Relaxed structures: amorphous SiO2/HfO2 with an oxide layer of 75% Cs and 25% Pa

Each slab has the added oxide between SiO2 below and HfO2 above. Learned potentials melted, quenched and relaxed it. DFT then relaxed only its middle, for up to 12 steps.

A slab (Cs6Hf24O104Pa2Si24), relaxed in r2SCAN:
160
Lattice="10.5 0 0 0 10.5 0 0 0 30" pbc="T T F"
O 4.412 6.795 5.067
O 7.144 5.593 5.168
O 6.762 8.245 5.206
O 9.366 8.758 5.215
O 7.743 0.365 5.401
O 1.712 7.989 5.397
O 9.973 4.476 5.649
O 1.966 5.513 5.603
Si 6.051 6.814 5.582
Si 2.872 6.86 5.787
Si 7.913 9.271 5.795
O 7.751 3.126 5.946
Si 8.308 4.665 5.972
Si 0.274 8.526 6.035
O 5.55 1.588 6.077
Si 7.18 1.645 6.276
Si 0.908 4.649 6.509
O 0.64 10.018 6.526
O 3.124 0.401 6.627
O 1.903 3.441 7.032
Si 4.538 0.977 7.194
O 5.881 6.712 7.194
O 10.245 7.582 7.235
O 8.402 5.485 7.369
O 3.268 7.054 7.365
O 7.734 9.245 7.444
Si 1.796 0.036 7.497
O 4.245 4.676 7.569
O 7.498 1.3 7.854
O 0.429 5.288 7.941
Si 3.195 3.532 8.044
Si 4.544 6.226 7.952
Si 9.655 6.299 8.02
O 5.365 10.351 8.045
O 4.045 2.17 8.152
O 1.057 1.199 8.392
Si 6.973 10.341 8.403
O 2.264 9.379 8.543
O 2.732 3.958 9.546
O 4.917 6.311 9.503
O 9.332 6.507 9.541
Si 0.792 1.474 9.936
O 7.101 10.416 9.991
Cs 7.816 3.044 10.082
Si 2.137 9.543 10.229
O 9.917 0.703 10.323
O 0.53 3.022 10.308
O 7.575 8.013 10.537
O 2.116 0.676 10.554
Si 8.417 6.679 10.843
Si 1.758 4.037 10.854
Si 5.517 5.635 10.897
O 7.204 5.629 10.949
O 3.447 8.871 10.934
O 0.703 9.099 10.937
O 1.24 5.573 11.149
Si 7.273 9.394 11.247
O 5.075 4.194 11.268
Si 10.133 10.22 11.631
O 5.08 6.837 11.921
O 9.474 6.725 12.069
Si 4.521 8.325 12.061
O 5.852 9.34 12.051
O 8.614 9.748 12.068
O 2.101 3.33 12.246
Cs 4.422 1.673 12.325
Si 0.502 6.196 12.5
O 8.846 2.802 12.618
O 0.244 0.582 12.804
O 1.344 7.446 13.17
Pa 0.023 2.748 13.484
O 3.84 8.312 13.514
O 0.297 5.032 13.565
Si 2.356 8.218 14.226
O 2.123 9.803 14.472
Cs 3.48 4.545 14.836
O 1.277 1.767 15.082
O 9.6 3.165 15.382
Si 1.25 0.185 15.52
Cs 8.888 6.226 15.586
O 2.42 7.438 15.622
O 10.337 9.915 15.709
Cs 7.139 1.834 16.694
O 0.972 5.12 16.673
Cs 5.462 8.236 16.844
O 1.78 0.258 17.081
O 4.774 0.461 17.083
Pa 0.272 3.084 17.153
O 3.002 2.965 17.337
Hf 1.93 6.653 17.496
O 3.62 5.731 17.74
O 8.666 8.525 17.704
Hf 10.201 9.765 17.751
O 9.847 1.273 17.858
O 9.158 4.214 17.963
Hf 3.403 1.057 18.136
O 1.272 8.474 18.416
Hf 3.094 4.163 19.01
O 1.286 2.922 19.126
O 6.931 3.087 19.27
O 1.584 5.666 19.269
O 6.894 6.345 19.277
O 6.477 9.331 19.299
Hf 8.11 4.677 19.602
O 4.07 2.324 19.651
Hf 8.139 8.222 19.654
O 3.366 10.091 19.789
O 9.895 9.524 19.866
O 9.331 6.567 20.048
O 4.492 4.677 20.39
Hf 1.427 9.415 20.391
Hf 5.691 2.777 20.755
O 9.663 4.09 20.793
O 4.356 7.759 20.812
Hf 5.25 9.563 20.782
Hf 0.551 2.655 20.944
Hf 0.47 5.922 20.892
Hf 5.591 6.276 20.906
O 1.347 0.802 21.267
O 6.225 0.883 21.285
O 1.448 7.709 21.336
O 1.704 4.208 21.395
O 6.879 4.475 21.407
O 6.951 7.932 21.413
O 0.336 2.588 23.008
O 5.582 2.589 23.032
O 0.335 6.087 23.008
O 5.581 6.089 23.031
O 0.335 9.587 23.008
O 5.581 9.588 23.032
O 2.864 2.581 23.217
O 8.109 2.591 23.216
O 2.863 6.083 23.215
O 8.108 6.088 23.216
O 2.864 9.584 23.218
O 8.107 9.589 23.218
Hf 1.75 0.833 23.496
Hf 6.994 0.839 23.513
Hf 1.749 4.332 23.493
Hf 6.994 4.338 23.514
Hf 1.749 7.834 23.493
Hf 6.994 7.837 23.513
Hf 4.329 2.582 24.615
Hf 9.586 2.588 24.596
Hf 4.328 6.083 24.613
Hf 9.586 6.087 24.595
Hf 4.33 9.582 24.615
Hf 9.585 9.587 24.596
O 0.377 0.837 24.963
O 3.181 0.832 25.036
O 5.624 0.836 24.988
O 8.438 0.84 25.031
O 0.38 4.334 24.964
O 3.182 4.333 25.031
O 5.625 4.336 24.989
O 8.44 4.339 25.032
O 0.379 7.838 24.962
O 3.181 7.832 25.031
O 5.625 7.834 24.988
O 8.44 7.837 25.03

A slab (Cs6Hf24O104Pa2Si24), relaxed in r2SCAN:
160
Lattice="10.5 0 0 0 10.5 0 0 0 30" pbc="T T F"
O 4.008 6.889 5.115
O 1.86 5.415 5.241
O 0.987 2.714 5.253
O 1.375 8.033 5.299
O 0.278 0.039 5.446
O 5.607 4.732 5.485
O 6.736 7.254 5.5
Si 2.464 6.873 5.712
O 9.162 8.438 5.653
O 5.872 1.86 5.836
Si 5.41 6.345 5.809
Si 0.933 4.253 5.875
O 9.908 4.815 5.98
Si 0.179 8.973 5.952
Si 1.073 1.298 6.105
O 6.916 9.828 6.099
O 2.594 0.757 6.326
Si 6.163 3.413 6.303
O 7.766 3.491 6.321
Si 7.649 8.38 6.291
Si 6.219 0.589 6.833
Si 8.824 4.387 7.121
O 2.664 7.051 7.332
O 1.383 4.031 7.404
O 5.21 6.527 7.408
O 4.829 0.07 7.529
O 0.527 1.597 7.635
O 0.377 8.959 7.55
Si 3.307 0.58 7.781
O 5.564 3.476 7.803
O 8.032 5.595 7.801
O 7.292 1.156 7.945
O 7.77 8.082 7.901
Si 3.836 6.4 8.259
O 3.392 2.081 8.403
Si 0.557 3.048 8.383
O 9.531 3.603 8.361
O 3.46 4.846 8.382
Si 4.21 3.451 8.667
O 2.446 10.055 8.743
Si 7.969 6.795 8.869
Si 1.08 9.139 8.964
Si 7.294 1.169 9.602
O 1.36 7.674 9.648
O 9.34 6.876 9.75
O 4.163 7.077 9.697
O 1.258 3.173 9.831
O 6.763 6.506 9.918
O 6.847 10.068 9.857
O 0.022 9.824 9.996
O 8.854 1.459 10.208
O 4.365 3.515 10.233
O 6.338 2.039 10.472
Si 0.221 6.975 10.604
Si 5.403 6.838 10.736
O 0.689 5.51 11.123
Si 1.143 3.943 11.271
Si 6.711 9.557 11.369
Cs 3.221 0.711 11.515
O 5.716 8.238 11.535
Si 9.815 9.508 11.455
Si 9.319 1.832 11.736
Si 4.313 4.057 11.712
O 4.919 5.611 11.736
O 8.253 9.142 11.726
O 0.043 8.066 11.837
O 10.471 3.02 11.963
O 2.633 3.955 12.01
O 10.074 0.418 12.262
O 6.115 0.197 12.362
O 8.019 2.218 12.611
O 5.171 3.037 12.63
Si 6.409 1.81 12.915
O 6.284 1.66 14.477
Cs 1.804 7.733 14.816
Cs 6.819 4.946 14.871
Cs 6.523 8.971 15.014
O 9.322 7.317 15.209
O 4.256 6.875 16.063
Cs 9.196 2.035 16.628
O 9.186 4.84 16.597
Cs 4.191 2.038 16.707
Pa 9.434 6.731 17.089
O 2.394 4.577 17.422
O 7.477 8.029 17.364
O 5.642 4.547 17.52
Hf 4.029 5.774 17.536
O 0.732 7.951 17.47
O 7.853 2.747 19.148
O 7.896 6.142 19.101
O 2.717 6.534 19.07
O 2.666 2.601 19.223
O 0.176 2.757 19.201
Hf 1.514 4.449 19.247
O 0.08 6.056 19.17
O 5.24 6.368 19.22
Pa 6.726 8.123 19.249
O 2.628 9.879 19.183
O 5.378 9.975 19.216
O 7.926 10.014 19.22
O 5.368 2.638 19.35
O 0.127 9.97 19.29
Hf 6.583 4.438 19.385
Hf 1.394 8.18 19.368
Hf 1.461 1.037 19.743
Hf 6.723 1.093 19.784
Hf 3.999 2.799 20.799
Hf 9.31 2.867 20.759
O 2.898 4.598 20.753
Hf 9.299 6.178 20.75
Hf 3.961 6.399 20.814
O 8.206 8.028 20.837
Hf 4.016 9.804 20.78
Hf 9.305 9.825 20.778
O 8.122 4.511 20.966
O 2.883 8.108 21.012
O 5.41 4.559 21.138
O 0.191 8.035 21.099
O 2.892 1.019 21.166
O 8.178 1.114 21.155
O 0.178 4.513 21.218
O 5.437 8.088 21.174
O 5.415 1.019 21.312
O 0.181 1.09 21.282
O 4.288 2.799 22.904
O 9.539 2.802 22.893
O 4.288 6.298 22.904
O 9.542 6.304 22.89
O 4.285 9.806 22.905
O 9.539 9.813 22.89
O 1.57 2.803 23.096
O 6.817 2.8 23.098
O 1.571 6.3 23.092
O 6.817 6.303 23.09
O 1.568 9.805 23.097
O 6.814 9.803 23.091
Hf 0.454 1.055 23.378
Hf 5.7 1.052 23.387
Hf 0.456 4.551 23.375
Hf 5.703 4.551 23.384
Hf 0.458 8.052 23.373
Hf 5.702 8.052 23.385
Hf 3.04 2.8 24.49
Hf 8.294 2.801 24.481
Hf 3.039 6.298 24.488
Hf 8.293 6.303 24.475
Hf 3.038 9.801 24.491
Hf 8.291 9.803 24.476
O 9.587 4.553 24.846
O 9.589 8.055 24.843
O 7.146 1.05 24.909
O 1.892 1.053 24.911
O 4.336 1.051 24.866
O 9.588 1.055 24.853
O 4.337 4.547 24.86
O 1.892 4.552 24.911
O 7.147 4.555 24.906
O 1.895 8.049 24.906
O 4.337 8.05 24.86
O 7.148 8.054 24.904

A slab (Cs6Hf24O104Pa2Si24), relaxed in r2SCAN:
160
Lattice="10.5 0 0 0 10.5 0 0 0 30" pbc="T T F"
O 7.545 0.778 5.007
O 10.329 0.141 5.123
O 1.851 8.677 5.235
O 4.796 1.503 5.351
O 2.276 0.732 5.501
O 6.737 3.185 5.519
O 2.401 5.958 5.453
Si 8.825 0.057 5.736
O 4.416 7.71 5.736
O 8.548 8.969 5.731
Si 6.364 1.635 5.764
Si 1.202 10.078 5.829
O 6.147 5.694 5.931
Si 2.773 7.508 5.889
O 2.776 3.269 6.011
Si 3.366 1.736 6.118
Si 2.027 4.667 6.421
O 0.393 4.509 6.467
Si 6.69 4.343 6.632
O 9.346 6.672 6.672
Si 5.548 6.995 6.693
Si 8.456 7.984 6.997
O 8.212 4.478 7.175
O 6.854 7.806 7.205
O 8.913 0.657 7.268
O 6.475 1.238 7.347
Si 9.656 5.201 7.283
O 0.888 9.844 7.419
O 2.497 7.604 7.488
O 3.584 1.217 7.634
O 5.593 3.934 7.774
O 2.55 5.073 7.909
O 4.798 6.534 8.053
Si 7.773 1.135 8.33
O 9.142 8.653 8.301
Si 3.217 6.475 8.399
Si 0.05 9.358 8.721
O 10.115 5.268 8.83
O 8.221 2.521 9.011
Si 3.975 0.933 9.142
Si 5.311 3.546 9.338
O 7.322 0.114 9.488
O 10.114 0.172 9.639
O 5.182 1.94 9.578
O 4.424 9.948 9.68
O 2.6 1.265 9.923
O 3.889 4.055 9.897
O 2.944 6.778 9.934
O 0.743 8.708 10.043
O 6.554 4.069 10.271
Si 10.374 5.021 10.419
Si 7.904 3.156 10.462
O 1.333 4.33 10.666
O 9.16 4.034 10.957
Si 7.471 0.315 11.081
Si 10.429 9.88 11.136
Si 2.857 4.087 11.16
O 10.309 6.357 11.295
Si 4.643 9.644 11.275
Si 2.404 1.146 11.517
O 7.512 1.93 11.477
Si 3.256 6.906 11.503
O 4.445 8.055 11.654
O 6.138 10.109 11.749
O 8.8 10.19 11.671
O 0.949 0.573 11.863
O 2.8 2.681 12.042
O 3.505 5.347 12.005
O 3.58 0.114 12.085
O 2.059 7.392 12.415
O 10.461 8.78 12.41
Si 0.419 7.245 12.575
Cs 7.481 6.727 13.307
O 10.496 6.6 13.937
Cs 9.44 0.423 14.439
Cs 5.346 1.928 14.391
Cs 2.973 7.87 15.353
O 7.184 8.814 15.363
O 4.585 5.243 15.484
O 7.402 4.522 15.79
Cs 10.305 4.966 16.105
O 0.828 9.737 16.127
O 5.768 0.32 16.948
Pa 5.832 4.872 16.88
Pa 7.011 9.124 17.244
Cs 1.957 1.767 17.445
O 4.889 2.961 17.41
O 8.791 10.402 17.474
Hf 10.48 8.972 17.584
O 8.843 7.578 17.735
O 5.701 7.132 17.767
O 1.303 7.426 17.847
Hf 5.497 1.508 18.614
O 7.324 2.426 19.022
O 10.237 2.541 19.012
O 7.075 5.17 19.15
O 0.205 10.266 19.149
O 3.872 0.44 19.164
O 0.104 5.221 19.221
O 6.92 10.363 19.228
Hf 8.914 1.162 19.356
O 3.617 5.679 19.394
Hf 8.867 6.388 19.459
Hf 1.679 6.617 19.61
Hf 5.506 6.638 19.728
O 7.389 7.597 20.193
O 10.279 7.586 20.272
O 5.169 2.964 20.354
O 2.203 8.379 20.431
O 1.995 3.029 20.507
O 5.024 8.369 20.523
Hf 0.084 3.719 20.658
Hf 7.133 3.751 20.73
Hf 3.607 9.877 20.771
Hf 3.559 4.128 20.867
Hf 0.377 9.387 20.908
Hf 6.893 9.383 20.939
O 8.814 2.587 21.071
O 8.871 10.309 21.131
O 8.792 5.191 21.192
O 5.458 5.35 21.34
O 1.848 0.205 21.409
O 5.407 0.204 21.423
O 1.833 5.446 21.357
O 0.113 4.156 22.989
O 3.615 4.156 22.986
O 7.117 4.158 22.984
O 0.106 9.408 22.981
O 3.615 9.406 22.981
O 7.126 9.408 22.981
O 0.114 1.435 23.176
O 3.615 1.431 23.177
O 7.117 1.434 23.173
O 0.112 6.682 23.177
O 3.613 6.681 23.178
O 7.114 6.684 23.173
Hf 1.862 0.32 23.465
Hf 5.367 0.319 23.463
Hf 8.865 0.316 23.466
Hf 1.861 5.567 23.471
Hf 5.364 5.568 23.468
Hf 8.862 5.565 23.469
Hf 0.113 2.901 24.571
Hf 3.615 2.903 24.568
Hf 7.117 2.901 24.567
Hf 0.111 8.155 24.566
Hf 3.614 8.154 24.565
Hf 7.116 8.154 24.564
O 1.864 4.196 24.944
O 5.366 4.196 24.939
O 8.86 4.194 24.943
O 1.86 9.447 24.933
O 5.367 9.446 24.933
O 8.865 9.445 24.944
O 1.864 1.755 24.992
O 5.366 1.754 24.991
O 8.864 1.75 24.994
O 1.862 7.007 24.993
O 5.364 7.006 24.992
O 8.861 7.002 24.993

A slab (Cs6Hf24O104Pa2Si24), relaxed in r2SCAN:
160
Lattice="10.5 0 0 0 10.5 0 0 0 30" pbc="T T F"
O 3.939 5.173 5.211
O 6.318 6.711 5.188
O 1.421 1.264 5.442
O 8.316 8.392 5.367
O 9.181 1.003 5.508
O 1.202 4.577 5.507
O 3.978 0.631 5.643
O 0.269 9.429 5.643
O 8.992 4.563 5.705
O 10.44 6.802 5.715
O 5.67 9.144 5.675
O 6.534 1.057 5.867
Si 5.37 5.598 5.88
Si 6.825 8.054 5.95
Si 0.126 0.5 6.026
O 6.305 4.277 6.037
Si 2.709 4.539 6.099
Si 9.786 8.22 6.073
Si 10.389 5.257 6.188
Si 5.329 0.082 6.317
Si 2.78 1.459 6.311
O 3.137 3.019 6.396
Si 7.97 1.132 6.59
Si 7.769 4.099 6.695
O 8.038 2.604 7.225
O 4.993 6.322 7.281
O 2.613 5.385 7.483
O 0.086 0.824 7.638
O 7.034 8.044 7.579
O 9.595 8.329 7.689
O 8.042 10.459 7.702
O 2.591 0.856 7.812
O 10.423 5.112 7.822
O 5.168 0.045 7.941
O 7.86 4.992 8.044
Si 3.793 6.082 8.324
Si 8.206 8.943 8.267
Si 1.27 0.757 8.739
Si 9.235 4.966 8.914
O 1.578 9.571 8.868
O 3.083 7.358 9.106
O 4.329 5.035 9.442
Si 5.005 0.298 9.499
Si 2.716 8.824 9.74
O 9.19 3.585 9.79
O 8.032 8.788 9.837
O 9.386 6.125 10.029
O 4.198 9.487 9.975
O 6.51 0.47 10.078
O 4.237 1.597 10.111
O 1.05 1.089 10.299
O 6.589 3.906 10.361
Si 5.274 4.831 10.8
Cs 1.628 4.159 10.901
Si 8.043 3.593 10.981
O 2.078 9.123 11.245
O 10.019 9.603 11.192
Si 8.582 8.926 11.344
Si 0.936 10.297 11.444
Si 7.009 0.873 11.561
O 8.086 2.082 11.613
O 5.509 6.135 11.595
Si 4.372 2.09 11.681
O 4.437 3.693 11.693
Si 9.358 6.107 11.709
O 8.448 4.74 12.051
O 8.539 7.507 12.097
O 7.644 10.005 12.181
O 5.68 1.352 12.356
O 0.236 6.003 12.421
O 3.081 1.647 12.472
Cs 4.834 8.458 12.832
O 0.916 0.479 12.891
Si 2.276 0.976 13.755
O 3.025 10.195 14.301
O 1.879 2.163 14.742
Cs 3.287 5.481 14.838
Cs 9.327 1.808 15.115
Cs 9.991 6.012 15.409
O 1.613 7.813 15.699
Cs 6.863 9.186 16.049
Pa 2.762 9.203 16.43
O 1.214 0.381 16.732
O 3.657 3.502 16.705
O 4.409 7.639 16.677
O 4.324 0.073 16.814
O 0.387 3.534 16.809
Hf 1.945 2.275 16.851
O 8.869 1.9 18.396
O 6.061 5.573 18.439
O 8.824 5.585 18.444
O 3.365 1.86 18.521
O 6.025 1.916 18.521
Pa 4.691 3.76 18.524
O 3.504 5.573 18.509
O 8.818 8.982 18.454
O 0.82 8.91 18.626
O 3.463 9.024 18.636
O 6.019 9.039 18.622
O 0.851 2.006 18.724
O 0.786 5.614 18.654
Hf 4.703 7.271 18.713
Hf 10.078 3.806 18.784
Hf 4.712 0.224 18.872
Hf 10.052 0.215 18.885
Hf 9.992 7.258 19.032
Hf 7.436 1.979 20.021
Hf 7.371 5.506 20.029
Hf 2.167 5.526 20.116
Hf 7.385 9.002 20.104
Hf 2.179 1.976 20.22
O 3.266 3.741 20.242
O 8.513 3.738 20.164
Hf 2.147 8.979 20.183
O 8.576 0.236 20.292
O 3.285 7.253 20.321
O 3.304 0.242 20.424
O 8.538 7.255 20.392
O 0.732 3.783 20.541
O 6.01 3.779 20.456
O 6.017 7.235 20.493
O 0.737 0.224 20.558
O 6.049 0.263 20.55
O 0.749 7.269 20.626
O 1.897 1.997 22.235
O 7.148 1.998 22.237
O 1.898 5.506 22.233
O 7.148 5.503 22.237
O 1.9 9.004 22.234
O 7.149 9.004 22.237
O 4.621 2.007 22.431
O 9.87 2.008 22.431
O 4.621 5.506 22.432
O 9.869 5.507 22.429
O 4.621 9.006 22.43
O 9.872 9.005 22.43
Hf 0.486 0.257 22.718
Hf 5.736 0.256 22.72
Hf 0.484 3.758 22.72
Hf 5.735 3.757 22.724
Hf 0.486 7.256 22.718
Hf 5.736 7.258 22.721
Hf 3.15 2.003 23.82
Hf 8.401 2.004 23.822
Hf 3.149 5.505 23.819
Hf 8.401 5.505 23.822
Hf 3.15 9.005 23.819
Hf 8.402 9.005 23.821
O 1.857 0.256 24.191
O 4.298 0.256 24.244
O 7.108 0.257 24.193
O 9.549 0.255 24.244
O 1.858 3.758 24.189
O 4.298 3.755 24.247
O 7.107 3.755 24.195
O 9.549 3.757 24.247
O 1.857 7.258 24.191
O 4.298 7.255 24.245
O 7.107 7.259 24.193
O 9.549 7.254 24.245

A slab (Cs6Hf24O104Pa2Si24), relaxed in r2SCAN:
160
Lattice="10.5 0 0 0 10.5 0 0 0 31" pbc="T T F"
O 1.486 5.811 5.479
O 2.027 2.975 5.735
O 1.448 0.438 5.773
O 0.643 8.482 5.836
O 9.312 0.175 6.154
O 3.98 1.221 6.151
O 10.128 4.132 6.232
Si 1.259 4.335 6.193
O 6.756 0.891 6.316
Si 1.515 7.2 6.388
O 5.111 9.277 6.397
Si 0.287 9.986 6.395
Si 2.407 1.551 6.469
O 3.102 7.544 6.602
Si 5.26 0.381 6.721
Si 8.188 0.898 7.128
Si 4.492 8.036 7.28
O 7.865 5.227 7.409
O 8.543 2.497 7.455
Si 9.067 4.085 7.487
O 5.612 6.841 7.476
O 1.867 4.511 7.696
O 0.76 6.857 7.795
O 0.387 9.993 8.018
O 2.063 1.444 8.099
O 5.217 0.581 8.322
Si 6.961 6.324 8.274
O 8.077 10.421 8.473
Si 0.943 5.465 8.616
O 10.018 4.666 8.739
O 7.754 7.709 8.707
O 4.125 8.691 8.737
Si 0.948 0.635 9.019
Si 7.721 9.16 9.445
Si 4.861 9.972 9.43
O 10.441 1.779 9.639
O 6.621 5.448 9.617
O 1.694 5.855 9.956
O 6.226 9.342 10.048
O 1.432 10.201 10.241
O 8.327 3.425 10.286
O 3.995 0.202 10.546
O 8.765 9.085 10.68
Si 9.687 2.681 10.788
Si 7.142 4.45 10.808
O 5.925 3.577 11.397
Si 2.173 6.347 11.393
O 2.454 7.963 11.43
O 6.72 1.247 11.469
O 0.175 3.781 11.462
Si 1.628 9.382 11.608
O 2.974 2.469 11.653
Si 3.554 0.951 11.899
O 3.345 5.301 11.869
O 9.336 1.676 12.027
O 7.719 5.373 11.994
Si 9.121 8.923 12.257
O 0.951 6.143 12.419
O 0.232 9.175 12.385
Si 7.892 1.107 12.534
Si 5.816 2.398 12.589
Si 3.252 3.809 12.618
O 2.494 10.39 12.559
Si 0.467 4.638 12.81
O 4.765 1.102 12.925
O 8.854 7.477 12.868
O 8.289 10.096 13.061
O 4.608 3.475 13.427
Si 8.36 5.971 13.366
O 1.817 3.942 13.482
Cs 5.215 8.123 13.498
O 7.141 2.14 13.625
O 9.658 4.955 13.688
O 7.423 6.145 14.608
Cs 0.756 1.005 14.749
Cs 0.76 7.101 15.68
O 5.264 7.204 16.122
O 8.364 8.717 16.103
Cs 6.522 0.627 16.368
O 10.402 2.988 16.475
O 3.105 9.196 16.515
Cs 4.499 4.205 16.849
Pa 7.364 7.199 16.782
O 9.044 5.716 17.074
Hf 4.059 7.974 17.547
O 2.674 6.371 17.704
Pa 9.337 3.784 17.881
O 7.28 2.922 18.076
Cs 0.709 9.971 18.13
O 6.477 5.964 18.219
O 5.984 8.854 18.206
O 10.115 1.947 19.322
O 0.429 4.542 19.433
O 0.421 7.551 19.47
O 3.25 7.956 19.541
O 2.527 1.188 19.64
Hf 1.912 6.284 19.57
O 8.264 7.892 19.613
O 2.908 4.263 19.687
O 7.619 0.813 19.842
O 8.37 4.465 19.85
Hf 6.849 9.412 20.016
Hf 1.401 2.77 20.064
Hf 6.91 2.806 20.052
Hf 7.095 6.189 20.101
O 5.059 2.339 20.649
O 5.895 4.664 20.65
O 5.08 9.974 20.757
O 5.931 7.598 20.874
O 10.467 9.871 20.989
Hf 9.783 7.981 21.106
Hf 3.707 0.872 21.19
Hf 9.321 0.968 21.18
Hf 4.08 4.252 21.274
Hf 4.064 8.148 21.309
Hf 9.747 4.628 21.405
O 3.209 6.182 21.531
O 0.154 2.751 21.632
O 0.407 6.201 21.561
O 8.023 2.664 21.741
O 8.05 9.627 21.741
O 2.77 2.704 21.791
O 8.306 6.198 21.763
O 2.795 9.656 21.836
O 4.044 0.936 23.414
O 9.291 0.946 23.402
O 4.048 4.439 23.411
O 9.293 4.443 23.405
O 4.048 7.931 23.417
O 9.295 7.94 23.406
O 1.517 0.931 23.598
O 6.763 0.946 23.605
O 1.518 4.431 23.599
O 6.766 4.448 23.61
O 1.522 7.93 23.605
O 6.766 7.943 23.609
Hf 2.634 2.683 23.891
Hf 7.879 2.696 23.89
Hf 2.636 6.179 23.895
Hf 7.881 6.195 23.895
Hf 2.634 9.682 23.896
Hf 7.879 9.695 23.889
Hf 0.044 0.934 24.986
Hf 5.295 0.941 24.999
Hf 0.045 4.432 24.989
Hf 5.295 4.441 25.001
Hf 0.046 7.932 24.99
Hf 5.297 7.939 25.003
O 1.193 2.68 25.412
O 4.001 2.691 25.368
O 6.444 2.692 25.421
O 9.252 2.691 25.362
O 1.19 6.179 25.413
O 3.998 6.183 25.376
O 6.443 6.195 25.427
O 9.249 6.189 25.368
O 1.189 9.681 25.413
O 3.998 9.688 25.375
O 6.441 9.693 25.418
O 9.248 9.695 25.36

A slab (Cs6Hf24O104Pa2Si24), relaxed in r2SCAN:
160
Lattice="10.5 0 0 0 10.5 0 0 0 31" pbc="T T F"
O 3.78 10.468 5.496
O 1.109 0.936 5.574
O 9.047 0.356 5.785
O 6.567 9.819 5.754
O 8.426 7.992 5.913
Si 2.573 0.771 6.255
Si 8.095 9.594 6.287
Si 10.237 1.318 6.409
O 10.096 2.97 6.42
O 6.473 6.124 6.411
Si 5.128 10.182 6.42
O 3.135 2.263 6.594
O 8.878 5.301 6.658
Si 7.968 6.648 6.768
O 5.051 3.951 6.939
O 5.435 1.147 7.101
O 4.681 8.892 7.305
Si 4.541 2.48 7.39
Si 9.962 4.317 7.382
Si 5.628 5.337 7.562
O 0.673 5.413 7.661
O 2.347 10.496 7.691
O 8.275 9.634 7.899
O 10.433 0.871 7.964
O 2.32 7.533 8.08
O 4.578 6.407 8.17
O 7.896 7.128 8.338
Si 3.906 7.888 8.319
O 10.276 7.886 8.543
Si 0.96 6.769 8.555
Si 1.273 0.52 8.795
O 9.624 3.639 8.828
O 6.603 4.826 8.761
Si 8.754 8.41 8.851
O 4.354 2.448 8.996
O 1.904 1.783 9.602
O 4.028 8.664 9.74
O 0.907 9.943 9.948
Si 3.207 2.61 10.087
O 1.112 6.207 10.1
O 2.799 4.165 10.275
O 8.438 8.86 10.325
Si 9.168 3.449 10.353
Si 6.702 5.061 10.387
O 8.232 2.139 10.692
O 8.251 4.708 10.804
O 6.414 6.556 10.903
Si 2.272 5.509 11.011
O 5.662 4.064 11.147
O 3.419 6.635 11.169
O 0.016 3.242 11.251
Si 3.73 8.216 11.264
O 3.974 2.022 11.401
Si 1.002 9.81 11.563
O 2.431 9.06 11.886
Si 8.596 9.098 11.9
O 0.845 0.794 12.208
Si 7.891 1.643 12.216
Si 5.053 2.989 12.189
O 5.049 8.369 12.193
O 10.217 8.997 12.178
O 7.966 0.04 12.284
Si 6.268 7.215 12.42
Si 0.235 2.27 12.549
O 1.909 5.152 12.541
O 6.41 2.168 12.72
O 7.721 8.007 12.682
O 9.181 2.153 13.141
O 4.051 3.591 13.326
O 1.345 2.888 13.533
O 6.01 6.242 13.608
Si 2.48 4.118 13.703
Cs 3.544 7.441 14.796
Cs 8.615 5.507 14.854
O 2.51 4.679 15.149
Cs 2.813 1.186 15.641
O 2.72 9.194 16.823
O 10.305 4.418 16.945
Cs 4.78 4.58 16.878
O 5.668 8.402 17.284
Cs 0.289 7.993 17.748
Cs 7.103 0.966 17.97
O 7.482 5.916 18.035
O 1.581 1.924 18.164
Hf 3.953 9.128 18.262
O 4.195 0.712 18.42
Pa 0.659 3.863 18.556
Hf 6.729 7.703 18.748
O 3.546 7.175 18.9
O 2.713 4.626 18.957
O 8.278 8.848 19.192
O 8.956 3.258 19.422
O 5.966 3.404 19.516
Hf 2.714 1.166 19.603
Hf 7.512 4.682 19.595
O 0.345 5.761 19.681
O 5.537 9.02 19.812
O 2.744 9.662 19.965
O 5.885 6.209 20.129
O 0.127 9.876 20.203
Pa 3.332 5.953 20.46
O 0.683 2.697 20.601
O 3.537 2.692 20.729
O 7.294 0.461 20.963
O 8.375 6.045 20.978
Hf 8.816 9.607 21.006
O 1.907 7.414 21.321
Hf 9.19 2.677 21.402
Hf 5.54 2.834 21.43
O 7.423 3.609 21.588
Hf 0.123 6.173 21.56
Hf 1.411 9.418 21.561
Hf 5.759 9.722 21.633
O 2.087 0.824 21.825
O 2.006 4.858 21.768
Hf 6.638 6.572 21.935
O 7.381 8.404 21.893
Hf 1.999 2.83 22.061
O 10.045 8.13 22.124
O 9.607 0.887 22.195
O 4.892 0.971 22.185
O 4.84 4.576 22.166
O 4.869 7.841 22.199
O 9.964 4.332 22.259
O 0.75 2.702 23.824
O 6.003 2.703 23.83
O 0.753 6.198 23.823
O 6.002 6.204 23.831
O 0.752 9.7 23.824
O 6.006 9.699 23.829
O 3.478 2.705 24.026
O 8.723 2.703 24.018
O 3.476 6.206 24.025
O 8.726 6.206 24.017
O 3.475 9.707 24.026
O 8.727 9.703 24.018
Hf 4.591 0.955 24.317
Hf 9.84 0.955 24.306
Hf 4.592 4.457 24.315
Hf 9.84 4.454 24.304
Hf 4.59 7.957 24.317
Hf 9.842 7.954 24.305
Hf 2.004 2.704 25.41
Hf 7.257 2.702 25.412
Hf 2.003 6.202 25.411
Hf 7.259 6.204 25.412
Hf 2.002 9.703 25.412
Hf 7.259 9.701 25.412
O 0.711 0.954 25.779
O 3.151 0.955 25.841
O 5.965 0.953 25.787
O 8.406 0.953 25.834
O 0.71 4.455 25.779
O 3.152 4.454 25.838
O 5.964 4.457 25.787
O 8.405 4.454 25.831
O 0.71 7.954 25.779
O 3.15 7.954 25.84
O 5.963 7.959 25.786
O 8.407 7.952 25.835
